Relaxed crystal structures

Nb6Si (P63/mmc), relaxed in r2SCAN:
{"group": "P6_3/mmc", "cell": {"a": 4.546, "c": 13.732}, "sites": [["Nb", "2a", 0, 0, 0], ["Nb", "2b", 0, 0, 0.25], ["Nb", "4f", "1/3", "2/3", 0.0668], ["Nb", "4f", "1/3", "2/3", 0.6492], ["Si", "2c", "1/3", "2/3", 0.25]]}

Nb6Si (C2/m), relaxed in r2SCAN:
{"group": "C2/m", "cell": {"a": 9.341, "b": 9.338, "c": 28.06, "beta": 94.72}, "sites": [["Si", "4g", 0, 0.25, 0], ["Nb", "4i", 0.4291, 0, 0.043], ["Nb", "4i", 0.0922, 0, 0.043], ["Nb", "8j", 0.2606, 0.3316, 0.043], ["Nb", "8j", 0.0263, 0.25, 0.1063], ["Si", "4i", 0.6519, 0, 0.1064], ["Si", "4i", 0.9007, 0, 0.1064], ["Si", "8j", 0.2763, 0.1245, 0.1064], ["Nb", "4i", 0.4795, 0, 0.1694], ["Nb", "4i", 0.1042, 0, 0.1695], ["Nb", "8j", 0.2918, 0.3124, 0.1694], ["Nb", "8j", 0.0571, 0.2499, 0.2306], ["Nb", "4i", 0.3092, 0, 0.2397], ["Nb", "4i", 0.8092, 0, 0.2397], ["Nb", "4i", 0.5655, 0, 0.2928], ["Nb", "4i", 0.0792, 0, 0.2928], ["Nb", "8j", 0.3223, 0.2569, 0.293], ["Nb", "8j", 0.087, 0.25, 0.3524], ["Nb", "4i", 0.3369, 0, 0.3521], ["Nb", "4i", 0.8367, 0, 0.3521], ["Nb", "4i", 0.601, 0, 0.4115], ["Nb", "4i", 0.1025, 0, 0.4115], ["Nb", "8j", 0.3519, 0.2508, 0.4117], ["Nb", "8j", 0.1172, 0.2501, 0.4707], ["Nb", "4i", 0.367, 0, 0.47], ["Nb", "4i", 0.8672, 0, 0.4701]]}

Nb6Si (Cmcm), relaxed in r2SCAN:
{"group": "Cmcm", "cell": {"a": 3.439, "b": 10.03, "c": 14.279}, "sites": [["Nb", "4a", 0, 0, 0], ["Nb", "8f", 0, 0.6893, 0.0755], ["Nb", "8f", 0, 0.3932, 0.1403], ["Nb", "4c", 0, 0.08, 0.25], ["Si", "4c", 0, 0.7833, 0.25]]}

Nb6Si (C2/m), relaxed in r2SCAN:
{"group": "C2/m", "cell": {"a": 10.071, "b": 3.439, "c": 14.406, "beta": 98.67}, "sites": [["Nb", "2a", 0, 0, 0], ["Nb", "4i", 0.3176, 0, 0.0698], ["Nb", "4i", 0.6573, 0, 0.1777], ["Si", "4i", 0.9545, 0, 0.1761], ["Nb", "4i", 0.3674, 0, 0.2861], ["Nb", "4i", 0.0842, 0, 0.3493], ["Nb", "4i", 0.7892, 0, 0.4298], ["Nb", "2d", 0.5, 0, 0.5]]}

Nb6Si (R-3m), relaxed in r2SCAN:
{"group": "R-3m", "cell": {"a": 4.596, "c": 19.86}, "sites": [["Si", "3a", 0, 0, 0], ["Nb", "6c", 0, 0, 0.1394], ["Nb", "6c", 0, 0, 0.284], ["Nb", "6c", 0, 0, 0.4254]]}

Nb6Si (Pmmn), no spin, relaxed in r2SCAN:
{"group": "Pmmn", "origin": 2, "cell": {"a": 3.516, "b": 10.063, "c": 7.129}, "sites": [["Nb", "2b", 0.25, 0.75, 0.0297], ["Nb", "2a", 0.25, 0.25, 0.2839], ["Si", "2a", 0.25, 0.25, 0.6968], ["Nb", "4e", 0.25, 0.9071, 0.4352], ["Nb", "4e", 0.25, 0.012, 0.8555]]}

Nb6Si (C2/m), relaxed in r2SCAN:
{"group": "C2/m", "cell": {"a": 9.936, "b": 3.419, "c": 14.539, "beta": 95.74}, "sites": [["Nb", "4i", 0.8649, 0, 0.0265], ["Nb", "4i", 0.5688, 0, 0.1469], ["Si", "4i", 0.2752, 0, 0.1386], ["Nb", "4i", 0.8994, 0, 0.2476], ["Nb", "4i", 0.2065, 0, 0.3134], ["Nb", "4i", 0.5291, 0, 0.3916], ["Nb", "4i", 0.843, 0, 0.4642]]}

Nb6Si (C2/m), relaxed in r2SCAN:
{"group": "C2/m", "cell": {"a": 9.9, "b": 3.414, "c": 72.652, "beta": 91.55}, "sites": [["Nb", "4i", 0.1431, 0, 0.0058], ["Nb", "4i", 0.4651, 0, 0.028], ["Si", "4i", 0.7543, 0, 0.028], ["Nb", "4i", 0.152, 0, 0.0502], ["Nb", "4i", 0.8704, 0, 0.0617], ["Nb", "4i", 0.5573, 0, 0.0839], ["Si", "4i", 0.2681, 0, 0.0839], ["Nb", "4i", 0.8793, 0, 0.1061], ["Nb", "4i", 0.1653, 0, 0.1176], ["Nb", "4i", 0.4873, 0, 0.1399], ["Si", "4i", 0.7766, 0, 0.1398], ["Nb", "4i", 0.1741, 0, 0.162], ["Nb", "4i", 0.892, 0, 0.1736], ["Nb", "4i", 0.5791, 0, 0.1955], ["Si", "4i", 0.29, 0, 0.1958], ["Nb", "4i", 0.9008, 0, 0.2181], ["Nb", "4i", 0.1846, 0, 0.2293], ["Nb", "4i", 0.5047, 0, 0.2525], ["Si", "4i", 0.7968, 0, 0.2514], ["Nb", "4i", 0.1927, 0, 0.2732], ["Nb", "4i", 0.8983, 0, 0.2862], ["Nb", "4i", 0.5901, 0, 0.3019], ["Nb", "4i", 0.2874, 0, 0.3162], ["Nb", "4i", 0.9852, 0, 0.3306], ["Nb", "4i", 0.6842, 0, 0.3457], ["Nb", "4i", 0.3812, 0, 0.3602], ["Nb", "4i", 0.0776, 0, 0.375], ["Nb", "4i", 0.7744, 0, 0.3896], ["Nb", "4i", 0.4712, 0, 0.4044], ["Nb", "4i", 0.1679, 0, 0.4192], ["Nb", "4i", 0.8644, 0, 0.4338], ["Nb", "4i", 0.5608, 0, 0.4485], ["Nb", "4i", 0.2577, 0, 0.4632], ["Nb", "4i", 0.9547, 0, 0.4779], ["Nb", "4i", 0.6515, 0, 0.4927]]}

Nb28V2Si5 (C2/m), no spin, relaxed in r2SCAN:
{"group": "C2/m", "cell": {"a": 9.307, "b": 9.304, "c": 27.822, "beta": 94.79}, "sites": [["Si", "4g", 0, 0.25, 0], ["Nb", "4i", 0.429, 0, 0.0434], ["Nb", "4i", 0.0927, 0, 0.0434], ["Nb", "8j", 0.2609, 0.3319, 0.0434], ["Nb", "8j", 0.0268, 0.25, 0.1073], ["Si", "4i", 0.6515, 0, 0.1078], ["Si", "4i", 0.9023, 0, 0.1078], ["Si", "8j", 0.2769, 0.1254, 0.1077], ["Nb", "4i", 0.4754, 0, 0.1714], ["Nb", "4i", 0.1101, 0, 0.1714], ["Nb", "8j", 0.2927, 0.3172, 0.1713], ["Nb", "8j", 0.0575, 0.2499, 0.2306], ["V", "4i", 0.3099, 0, 0.2406], ["V", "4i", 0.8096, 0, 0.2406], ["Nb", "4i", 0.5682, 0, 0.2901], ["Nb", "4i", 0.0763, 0, 0.29], ["Nb", "8j", 0.3223, 0.2542, 0.2902], ["Nb", "8j", 0.0875, 0.25, 0.3512], ["Nb", "4i", 0.3371, 0, 0.3497], ["Nb", "4i", 0.8369, 0, 0.3498], ["Nb", "4i", 0.6018, 0, 0.4102], ["Nb", "4i", 0.1025, 0, 0.4101], ["Nb", "8j", 0.3523, 0.2503, 0.4105], ["Nb", "8j", 0.1175, 0.2502, 0.4703], ["Nb", "4i", 0.367, 0, 0.4695], ["Nb", "4i", 0.8675, 0, 0.4696]]}

Nb6Si (C2/m), relaxed in r2SCAN:
{"group": "C2/m", "cell": {"a": 18.363, "b": 3.416, "c": 16.36, "beta": 108.15}, "sites": [["Nb", "2a", 0, 0, 0], ["Nb", "2c", 0, 0, 0.5], ["Nb", "4i", 0.0302, 0, 0.3096], ["Nb", "4i", 0.1489, 0, 0.7973], ["Nb", "4i", 0.1792, 0, 0.6131], ["Nb", "4i", 0.2145, 0, 0.4309], ["Nb", "4i", 0.2396, 0, 0.2394], ["Nb", "4i", 0.2751, 0, 0.0689], ["Nb", "4i", 0.3594, 0, 0.7142], ["Nb", "4i", 0.3616, 0, 0.9173], ["Nb", "4i", 0.3958, 0, 0.5357], ["Nb", "4i", 0.4243, 0, 0.3453], ["Nb", "4i", 0.4662, 0, 0.1437], ["Si", "4i", 0.0799, 0, 0.1668], ["Si", "4i", 0.1284, 0, 0.957]]}
